Relaxed surfaces of Cd3BeTe4 (P-43m)

Miller indices refer to the conventional cell with roughly a = 6.4 Å. A slab's termination, or an adsorbate's site, needn't be the most stable one. Unless it was free, the lattice is the bulk crystal's, which may come from another functional.

A (100) slab with Cd6Te8 beyond the crystal's formula (2 Be, 12 Cd and 16 Te atoms), relaxed in r2SCAN+rVV10:
30
Lattice="6.2935 0 0 0 12.5871 0 0 0 26.9671" pbc="T T F"
Cd 3.147 9.44 8.38
Te 4.974 7.564 8.543
Te 1.32 11.317 8.543
Te 4.179 2.209 8.707
Te 2.115 4.085 8.707
Cd 3.091 0.117 10.327
Cd 3.203 6.177 10.327
Cd 0 9.44 10.264
Cd 0 3.147 10.412
Te 1.461 7.723 11.976
Te 4.833 11.158 11.976
Te 1.377 1.393 12.122
Te 4.916 4.9 12.122
Cd 3.147 3.147 13.484
Be 0 6.373 13.484
Cd 3.147 9.44 13.484
Be 0 12.508 13.484
Te 4.916 1.393 14.845
Te 1.377 4.9 14.845
Te 4.833 7.723 14.991
Te 1.461 11.158 14.991
Cd 3.203 0.117 16.64
Cd 0 3.147 16.555
Cd 3.091 6.177 16.64
Cd 0 9.44 16.703
Te 2.115 2.209 18.26
Te 4.179 4.085 18.26
Te 1.32 7.564 18.424
Te 4.974 11.317 18.424
Cd 3.147 9.44 18.587

A (100) slab with Cd4Te4 beyond the crystal's formula (1 Be, 7 Cd and 8 Te atoms), relaxed in r2SCAN+rVV10:
16
Lattice="6.2935 0 0 0 6.2935 0 0 0 26.9671" pbc="T T F"
Cd 3.147 3.147 8.383
Te 1.306 1.306 8.561
Te 4.988 4.988 8.561
Cd 3.147 0 10.321
Cd 0 3.147 10.321
Te 4.857 1.436 12.049
Te 1.436 4.857 12.049
Be 0 0 13.484
Cd 3.147 3.147 13.484
Te 1.436 1.436 14.918
Te 4.857 4.857 14.918
Cd 3.147 0 16.646
Cd 0 3.147 16.646
Te 4.988 1.306 18.406
Te 1.306 4.988 18.406
Cd 3.147 3.147 18.584

A (100) slab with Cd4Te4 beyond the crystal's formula (4 Be, 16 Cd and 20 Te atoms), relaxed in r2SCAN+rVV10:
40
Lattice="6.2935 0 0 0 12.5871 0 0 0 33.2606" pbc="T T F"
Cd 3.147 0 8.592
Te 1.092 1.631 8.765
Te 5.202 10.956 8.765
Be 0 0 10.277
Cd 2.707 2.774 10.781
Cd 3.587 9.813 10.781
Te 1.415 4.955 11.688
Te 4.878 7.632 11.688
Te 4.886 1.415 11.794
Te 1.407 11.172 11.794
Cd 3.147 6.294 13.443
Cd 0.096 3.281 13.467
Cd 6.197 9.306 13.467
Cd 3.147 0 13.558
Te 1.411 1.455 15.196
Te 4.854 4.872 15.195
Te 1.44 7.715 15.195
Te 4.883 11.132 15.196
Be 0 0 16.63
Cd 3.147 3.162 16.63
Be 0 6.294 16.63
Cd 3.147 9.425 16.63
Te 4.883 1.455 18.065
Te 1.44 4.872 18.065
Te 4.854 7.715 18.065
Te 1.411 11.132 18.065
Cd 3.147 0 19.703
Cd 6.197 3.281 19.794
Cd 3.147 6.294 19.817
Cd 0.096 9.306 19.794
Te 1.407 1.415 21.467
Te 4.886 11.172 21.467
Te 4.878 4.955 21.572
Te 1.415 7.632 21.572
Cd 3.587 2.774 22.48
Cd 2.707 9.813 22.48
Be 0 0 22.984
Te 5.202 1.631 24.496
Te 1.092 10.956 24.496
Cd 3.147 0 24.669

A (100) slab (2 Be, 6 Cd and 8 Te atoms), relaxed in r2SCAN+rVV10:
16
Lattice="6.2935 0 0 0 6.2935 0 0 0 26.9671" pbc="T T F"
Cd 0 3.147 8.596
Te 4.653 1.12 8.81
Te 1.64 5.173 8.81
Cd 3.147 3.147 10.239
Be 0 0 10.352
Te 1.434 1.466 11.772
Te 4.86 4.827 11.772
Cd 3.147 0 13.484
Cd 0 3.147 13.484
Te 4.86 1.466 15.195
Te 1.434 4.827 15.195
Be 0 0 16.615
Cd 3.147 3.147 16.729
Te 1.64 1.12 18.157
Te 4.653 5.173 18.157
Cd 0 3.147 18.372

A (100) slab (4 Be, 12 Cd and 16 Te atoms), relaxed in r2SCAN+rVV10:
32
Lattice="8.9004 0 0 0 8.9004 0 0 0 26.9671" pbc="T T F"
Cd 4.45 0 8.425
Te 2.206 4.45 8.528
Te 6.694 4.45 8.528
Te 1.855 0 8.574
Te 7.045 0 8.574
Be 4.45 4.45 8.71
Cd 2.177 2.225 10.325
Cd 6.723 2.225 10.325
Cd 2.177 6.675 10.325
Cd 6.723 6.675 10.325
Te 4.45 2.439 12.014
Te 4.45 6.462 12.014
Te 0 2.04 12.091
Te 0 6.86 12.091
Cd 4.45 0 13.429
Be 0 0 13.484
Cd 0 4.45 13.538
Be 4.45 4.45 13.484
Te 2.04 0 14.876
Te 6.86 0 14.876
Te 2.439 4.45 14.953
Te 6.462 4.45 14.953
Cd 2.225 2.177 16.642
Cd 6.675 2.177 16.642
Cd 2.225 6.723 16.642
Cd 6.675 6.723 16.642
Be 4.45 4.45 18.257
Te 0 1.855 18.393
Te 4.45 2.206 18.439
Te 4.45 6.694 18.439
Te 0 7.045 18.393
Cd 0 4.45 18.542

A (100) slab with Be2Cd2Te4 beyond the crystal's formula (6 Be, 14 Cd and 20 Te atoms), relaxed in r2SCAN+rVV10:
40
Lattice="6.2935 0 0 0 12.5871 0 0 0 33.2606" pbc="T T F"
Te 1.681 7.408 8.941
Cd 0 9.44 8.878
Te 4.613 11.473 8.941
Cd 3.147 9.44 10.355
Be 0.528 6.582 10.897
Be 5.765 12.299 10.897
Te 4.671 1.651 11.633
Te 1.622 4.643 11.633
Te 4.895 7.721 11.844
Te 1.398 11.159 11.844
Cd 0 3.147 13.378
Cd 3.2 0.18 13.477
Cd 3.093 6.114 13.477
Cd 0 9.44 13.62
Te 1.398 1.461 15.188
Te 4.896 4.832 15.188
Te 1.472 7.683 15.203
Te 4.821 11.198 15.203
Be 0 0.015 16.63
Cd 3.147 3.147 16.63
Be 0 6.279 16.63
Cd 3.147 9.44 16.63
Te 4.896 1.461 18.072
Te 1.398 4.832 18.072
Te 4.821 7.683 18.058
Te 1.472 11.198 18.058
Cd 0 9.44 19.64
Cd 3.093 0.18 19.784
Cd 3.2 6.114 19.784
Cd 0 3.147 19.883
Te 1.398 7.721 21.417
Te 4.895 11.159 21.417
Te 1.622 1.651 21.628
Te 4.671 4.643 21.628
Be 5.765 6.582 22.363
Be 0.528 12.299 22.363
Cd 3.147 9.44 22.906
Te 4.613 7.408 24.32
Te 1.681 11.473 24.32
Cd 0 9.44 24.383

A (100) slab with BeCdTe6 beyond the crystal's formula (4 Be, 10 Cd and 18 Te atoms), relaxed in r2SCAN+rVV10:
32
Lattice="8.9004 0 0 0 8.9004 0 0 0 29.8345" pbc="T T F"
Te 4.421 7.753 8.951
Te 2.201 4.517 9.871
Be 4.398 5.326 9.855
Te 6.585 4.521 10.029
Te 2.128 8.773 10.117
Te 6.675 8.776 10.189
Cd 2.323 2.351 11.618
Cd 6.428 2.308 11.733
Cd 2.054 6.514 11.844
Cd 6.681 6.566 11.973
Te 8.865 1.82 13.23
Te 4.33 6.397 13.53
Te 4.323 2.335 13.552
Te 8.874 6.729 13.664
Cd 8.793 4.143 14.846
Be 4.372 4.372 14.917
Be 8.845 8.845 14.917
Cd 4.143 8.793 14.988
Te 6.729 8.874 16.171
Te 2.335 4.323 16.283
Te 6.397 4.33 16.304
Te 1.82 8.865 16.604
Cd 6.566 6.681 17.861
Cd 6.514 2.054 17.991
Cd 2.308 6.428 18.102
Cd 2.351 2.323 18.217
Te 8.776 6.675 19.646
Te 8.773 2.128 19.718
Te 4.521 6.585 19.805
Te 4.517 2.201 19.964
Be 5.326 4.398 19.98
Te 7.753 4.421 20.883

A (100) slab with Cd6Te10 beyond the crystal's formula (2 Be, 12 Cd and 18 Te atoms), relaxed in r2SCAN+rVV10:
32
Lattice="6.2935 0 0 0 12.5871 0 0 0 29.8345" pbc="T T F"
Te 6.11 12.306 8.962
Cd 4.317 10.229 9.31
Te 4.872 7.611 9.896
Te 4.14 2.047 10.074
Te 2.069 4.049 10.052
Te 1.703 10.738 10.289
Cd 3.155 6.136 11.639
Cd 0.018 3.05 11.723
Cd 3.149 0.103 11.868
Cd 6.176 9.02 11.9
Te 4.904 4.79 13.437
Te 4.883 11.049 13.411
Te 1.517 7.515 13.522
Te 1.356 1.351 13.564
Cd 3.147 3.125 14.917
Be 0 6.136 14.917
Cd 3.147 9.387 14.917
Be 0 12.425 14.917
Te 4.937 1.351 16.271
Te 4.777 7.515 16.313
Te 1.389 4.79 16.398
Te 1.41 11.049 16.424
Cd 0.118 9.02 17.935
Cd 3.145 0.103 17.967
Cd 6.275 3.05 18.112
Cd 3.139 6.136 18.196
Te 4.59 10.738 19.546
Te 2.154 2.047 19.76
Te 4.224 4.049 19.783
Te 1.422 7.611 19.938
Cd 1.976 10.229 20.524
Te 0.184 12.306 20.872

A (100) slab with Be2Cd2Te4 beyond the crystal's formula (6 Be, 14 Cd and 20 Te atoms), relaxed in r2SCAN+rVV10:
40
Lattice="6.2935 0 0 0 12.5871 0 0 0 33.2606" pbc="T T F"
Te 4.754 1.636 8.648
Te 1.539 10.952 8.648
Be 0 0 8.837
Cd 3.147 0 10.369
Cd 5.891 2.893 10.909
Cd 0.402 9.695 10.909
Te 4.741 5.141 11.861
Te 1.553 7.446 11.861
Te 1.514 1.404 12.197
Te 4.78 11.183 12.197
Cd 3.277 3.36 13.447
Be 0 6.294 13.405
Cd 3.016 9.227 13.447
Be 0 0 13.609
Te 4.839 1.488 14.932
Te 1.421 4.876 14.903
Te 4.873 7.711 14.903
Te 1.455 11.099 14.932
Cd 3.147 0 16.63
Cd 0 3.186 16.63
Cd 3.147 6.294 16.63
Cd 0 9.401 16.63
Te 1.455 1.488 18.328
Te 4.839 11.099 18.328
Te 4.873 4.876 18.357
Te 1.421 7.711 18.357
Be 0 0 19.652
Cd 3.016 3.36 19.813
Cd 3.277 9.227 19.813
Be 0 6.294 19.856
Te 4.78 1.404 21.063
Te 1.514 11.183 21.063
Te 1.553 5.141 21.4
Te 4.741 7.446 21.4
Cd 0.402 2.893 22.352
Cd 5.891 9.695 22.352
Cd 3.147 0 22.892
Be 0 0 24.424
Te 1.539 1.636 24.613
Te 4.754 10.952 24.613

A (100) slab with Be2Te4 beyond the crystal's formula (6 Be, 12 Cd and 20 Te atoms), relaxed in r2SCAN+rVV10:
38
Lattice="6.2935 0 0 0 12.5871 0 0 0 29.8345" pbc="T T F"
Te 0.842 8.313 7.419
Te 5.451 10.567 7.419
Cd 3.147 9.44 8.738
Be 0.195 6.921 9.302
Be 6.099 11.959 9.302
Te 4.843 1.345 9.697
Te 1.45 4.948 9.697
Te 4.632 7.787 10.443
Te 1.662 11.093 10.443
Cd 0 3.147 11.385
Cd 3.365 0.314 11.837
Cd 2.929 5.979 11.837
Cd 0 9.44 12.032
Te 1.387 1.571 13.384
Te 4.906 4.722 13.384
Te 1.449 7.62 13.574
Te 4.845 11.261 13.574
Be 0 0.122 14.917
Cd 3.147 3.147 14.917
Be 0 6.172 14.917
Cd 3.147 9.44 14.917
Te 4.845 7.62 16.261
Te 1.449 11.261 16.261
Te 4.906 1.571 16.451
Te 1.387 4.722 16.451
Cd 0 9.44 17.802
Cd 2.929 0.314 17.998
Cd 3.365 5.979 17.998
Cd 0 3.147 18.449
Te 1.662 7.787 19.391
Te 4.632 11.093 19.391
Te 1.45 1.345 20.137
Te 4.843 4.948 20.137
Be 6.099 6.921 20.532
Be 0.195 11.959 20.532
Cd 3.147 9.44 21.097
Te 5.451 8.313 22.416
Te 0.842 10.567 22.416

A (100) slab with Cd6Te10 beyond the crystal's formula (2 Be, 12 Cd and 18 Te atoms), relaxed in r2SCAN+rVV10:
32
Lattice="6.2935 0 0 0 12.5871 0 0 0 29.8345" pbc="T T F"
Te 3.145 9.543 8.622
Cd 3.147 3.253 9.816
Te 5.018 1.411 9.943
Te 1.275 5.094 9.944
Te 4.762 7.901 10.108
Te 1.531 11.19 10.107
Cd 0 3.253 11.726
Cd 3.259 0.117 11.76
Cd 3.034 6.387 11.761
Cd 0 9.546 11.806
Te 1.451 1.541 13.445
Te 4.842 4.962 13.446
Te 1.408 7.817 13.522
Te 4.886 11.274 13.522
Be 0 0.142 14.917
Cd 3.147 3.251 14.917
Be 0 6.362 14.917
Cd 3.147 9.546 14.917
Te 4.886 7.817 16.312
Te 1.408 11.274 16.313
Te 4.842 1.541 16.39
Te 1.452 4.962 16.389
Cd 0 9.546 18.029
Cd 3.034 0.117 18.075
Cd 0 3.253 18.109
Cd 3.26 6.387 18.073
Te 1.532 7.901 19.726
Te 4.762 11.19 19.727
Te 1.275 1.411 19.891
Te 5.019 5.094 19.891
Cd 3.147 3.253 20.018
Te 3.149 9.543 21.213

A (100) slab with Be2Cd2Te4 beyond the crystal's formula (3 Be, 5 Cd and 8 Te atoms), relaxed in r2SCAN+rVV10:
16
Lattice="6.2935 0 0 0 6.2935 0 0 0 26.9671" pbc="T T F"
Te 1.593 1.593 8.54
Te 4.7 4.7 8.54
Be 0 0 8.643
Cd 3.147 0 10.326
Cd 0 3.147 10.326
Te 4.865 1.429 12.051
Te 1.429 4.865 12.051
Be 0 0 13.484
Cd 3.147 3.147 13.484
Te 1.429 1.429 14.916
Te 4.865 4.865 14.916
Cd 3.147 0 16.641
Cd 0 3.147 16.641
Be 0 0 18.324
Te 4.7 1.593 18.427
Te 1.593 4.7 18.427

A (110) slab (3 Be, 9 Cd and 12 Te atoms), relaxed in r2SCAN+rVV10 with the first 8 atoms held:
24
Lattice="6.2935 0 0 0 8.9004 0 0 0 25.703" pbc="T T F"
Te 1.434 4.45 11.64
Cd 3.147 2.225 11.838
Cd 3.147 6.675 11.838
Te 1.434 0 12.035
Be 0 0 14.063
Te 4.86 2.028 14.063
Cd 0 4.45 14.063
Te 4.86 6.873 14.063
Te 1.533 0 7.051
Te 1.099 4.45 7.423
Cd 2.728 2.302 7.953
Cd 2.728 6.598 7.953
Cd 0.148 0 9.49
Te 4.903 2.393 9.639
Be 6.291 4.45 9.588
Te 4.903 6.507 9.639
Te 1.5 0 16.029
Cd 3.229 2.219 16.395
Cd 3.229 6.681 16.395
Te 1.475 4.45 16.453
Be 5.885 4.45 17.936
Cd 5.854 0 18.007
Te 4.78 2.464 18.734
Te 4.78 6.436 18.734

A (320) slab (6 Be, 18 Cd and 24 Te atoms), relaxed in r2SCAN+rVV10 with the first 20 atoms held:
48
Lattice="6.2935 0 0 0 22.6917 0 0 0 26.5986" pbc="T T F"
Te 4.86 19.443 11.079
Cd 3.147 10.473 11.554
Cd 0 21.819 11.554
Te 4.86 1.503 12.029
Te 1.434 12.616 12.184
Be 0 3.491 12.427
Cd 3.147 14.837 12.427
Te 1.434 17.057 12.669
Te 4.86 5.479 12.824
Cd 0 7.855 13.299
Cd 3.147 19.201 13.299
Te 4.86 10.23 13.774
Te 1.434 21.344 13.929
Cd 3.147 0.873 14.172
Be 0 12.219 14.172
Te 1.434 3.093 14.415
Te 4.86 14.207 14.57
Cd 3.147 5.237 15.045
Cd 0 16.582 15.045
Te 4.86 18.958 15.52
Te 4.762 2.245 7.475
Te 4.658 6.988 8.332
Be 0.039 0.932 8.449
Cd 5.811 4.544 8.694
Te 4.644 10.787 9.152
Te 1.567 22.133 9.165
Be 5.8 8.74 9.509
Cd 3.135 1.695 9.796
Te 4.645 15.582 10.12
Cd 5.733 13.057 10.307
Te 1.498 3.909 10.506
Cd 3.205 6.187 10.632
Te 1.395 8.353 10.918
Be 5.83 17.311 11.265
Cd 2.66 9.773 15.383
Te 1.436 7.355 15.668
Be 6.282 20.947 15.94
Cd 2.651 14.005 16.204
Te 4.842 0.288 16.342
Te 1.053 11.783 16.33
Cd 6.252 2.725 16.805
Cd 2.669 18.468 17.1
Te 4.957 5.186 17.272
Te 1.397 16.082 17.469
Cd 2.61 22.67 17.936
Te 1.034 20.459 18.084
Cd 3.106 3.717 18.402
Te 1.287 2.039 19.284

A (210) slab (4 Be, 12 Cd and 16 Te atoms), relaxed in r2SCAN+rVV10 with the first 14 atoms held:
32
Lattice="6.2935 0 0 0 14.0728 0 0 0 27.0455" pbc="T T F"
Be 0 2.815 11.412
Cd 3.147 9.851 11.412
Te 4.86 4.738 12.053
Te 1.434 11.899 12.303
Cd 3.147 0 12.819
Cd 0 7.036 12.819
Te 1.434 2.173 13.335
Te 4.86 9.335 13.585
Cd 3.147 4.222 14.226
Be 0 11.258 14.226
Te 4.86 13.182 14.868
Te 1.434 6.27 15.117
Cd 0 1.407 15.634
Cd 3.147 8.444 15.634
Te 1.281 13.554 7.604
Cd 3.1 11.779 8.269
Cd 2.611 1.352 9.198
Te 4.953 10.181 9.202
Te 1.031 3.56 9.332
Cd 6.248 12.563 9.981
Cd 2.672 5.422 10.53
Te 1.424 7.839 10.522
Te 4.843 0.853 10.744
Te 1.472 10.659 16.105
Be 5.805 5.7 16.446
Te 4.704 3.6 16.507
Cd 3.151 12.749 17.074
Te 4.626 7.3 17.798
Cd 5.779 9.76 17.803
Te 1.563 0.821 17.973
Be 0.04 13.317 18.498
Te 4.761 11.901 19.31

A (100) slab (2 Be, 6 Cd and 8 Te atoms), relaxed in r2SCAN+rVV10:
16
Lattice="6.2935 0 0 0 6.2935 0 0 0 26.9671" pbc="T T F"
Cd 3.147 0 8.627
Te 5.179 1.646 8.819
Te 1.115 4.648 8.819
Cd 3.147 3.147 10.244
Be 0 0 10.358
Te 1.508 1.391 11.777
Te 4.785 4.903 11.777
Cd 0 3.147 13.36
Cd 3.147 0 13.607
Te 4.903 1.508 15.19
Te 1.391 4.785 15.19
Be 0 0 16.609
Cd 3.147 3.147 16.723
Te 1.646 1.115 18.148
Te 4.648 5.179 18.148
Cd 0 3.147 18.34

A (310) slab (6 Be, 18 Cd and 24 Te atoms), relaxed in r2SCAN+rVV10 with the first 24 atoms held:
48
Lattice="6.2935 0 0 0 19.9019 0 0 0 29.3064" pbc="T T F"
Te 1.434 7.054 11.989
Be 0 1.99 12.165
Cd 0 11.941 12.165
Te 1.434 16.828 12.342
Te 4.86 3.804 13.072
Cd 3.147 8.956 13.161
Te 4.86 14.108 13.249
Cd 3.147 18.907 13.161
Te 1.434 1.083 13.979
Cd 0 5.971 14.156
Be 0 15.922 14.156
Te 1.434 10.858 14.332
Te 4.86 17.735 15.062
Cd 3.147 2.985 15.151
Te 4.86 8.137 15.239
Cd 3.147 12.936 15.151
Te 1.434 15.015 15.969
Cd 0 0 16.146
Be 0 9.951 16.146
Te 1.434 4.887 16.323
Cd 3.147 6.966 17.141
Te 4.86 11.764 17.053
Cd 3.147 16.917 17.141
Te 4.86 2.167 17.229
Te 1.244 19.122 7.925
Cd 3.059 17.278 8.33
Te 4.914 15.571 9.028
Cd 2.594 0.848 9.767
Te 1.304 13.106 9.9
Te 1.02 3.014 10.2
Cd 6.227 17.81 10.156
Cd 3.151 11.296 10.34
Te 5.016 9.627 11.093
Te 4.832 0.143 11.219
Cd 3.12 14.882 11.169
Cd 2.684 4.671 11.646
Be 5.84 4.252 17.592
Te 1.47 9.098 17.928
Cd 6.28 13.952 18.137
Te 1.6 18.989 18.331
Be 0.006 17.45 18.735
Te 4.621 5.575 19.164
Cd 3.147 11.027 19.166
Te 4.699 15.975 19.348
Cd 5.772 8.007 19.498
Te 1.572 13.049 20.357
Be 0.037 11.426 20.662
Te 4.758 9.925 21.288

A (310) slab (9 Be, 27 Cd and 36 Te atoms), relaxed in r2SCAN+rVV10 with the first 24 atoms held:
72
Lattice="6.2935 0 0 0 19.9019 0 0 0 35.277" pbc="T T F"
Te 4.86 17.735 15.062
Cd 3.147 2.985 15.151
Te 4.86 8.137 15.239
Cd 3.147 12.936 15.151
Te 1.434 15.015 15.969
Cd 0 0 16.146
Be 0 9.951 16.146
Te 1.434 4.887 16.323
Cd 3.147 6.966 17.141
Te 4.86 11.764 17.053
Cd 3.147 16.917 17.141
Te 4.86 2.167 17.229
Te 1.434 9.044 17.959
Be 0 3.98 18.136
Cd 0 13.931 18.136
Te 1.434 18.818 18.313
Te 4.86 5.794 19.043
Cd 3.147 0.995 19.131
Cd 3.147 10.946 19.131
Te 4.86 16.098 19.219
Te 1.434 3.074 19.95
Cd 0 7.961 20.126
Be 0 17.912 20.126
Te 1.434 12.848 20.303
Te 1.206 19.15 7.919
Cd 3.013 17.295 8.328
Te 4.885 15.606 9.026
Cd 2.55 0.865 9.765
Te 1.296 13.119 9.908
Te 1.002 3.056 10.194
Cd 6.174 17.86 10.152
Cd 3.156 11.313 10.319
Te 5.036 9.633 11.021
Te 4.772 0.173 11.247
Cd 3.109 14.897 11.18
Cd 2.7 4.675 11.65
Te 1.478 7.1 11.883
Be 6.221 2.048 12.131
Cd 0.01 11.904 12.168
Te 1.394 16.845 12.318
Te 4.877 3.861 13.117
Cd 3.218 8.898 13.106
Te 4.855 14.098 13.242
Cd 3.103 18.896 13.212
Te 1.39 1.107 13.947
Cd 0.143 6.098 14.108
Be 6.28 15.91 14.15
Te 1.472 10.828 14.325
Te 4.905 19.766 21.041
Cd 3.147 14.931 21.126
Cd 3.255 4.835 21.175
Te 4.824 10.084 21.245
Te 1.444 17.018 21.933
Be 0.001 11.904 22.066
Cd 0.004 2.116 22.179
Te 1.437 6.802 22.243
Te 4.879 13.724 23.013
Cd 3.159 18.953 23.094
Cd 3.18 8.796 23.191
Te 4.702 4.056 23.427
Be 5.846 6.128 23.57
Te 1.498 11.007 23.835
Cd 6.279 15.939 24.083
Te 1.597 1.08 24.326
Be 0.002 19.43 24.681
Cd 3.134 12.957 25.091
Te 4.706 7.498 25.184
Te 4.699 17.954 25.302
Cd 5.817 9.966 25.451
Te 1.573 14.986 26.288
Be 0.025 13.379 26.592
Te 4.756 11.867 27.222
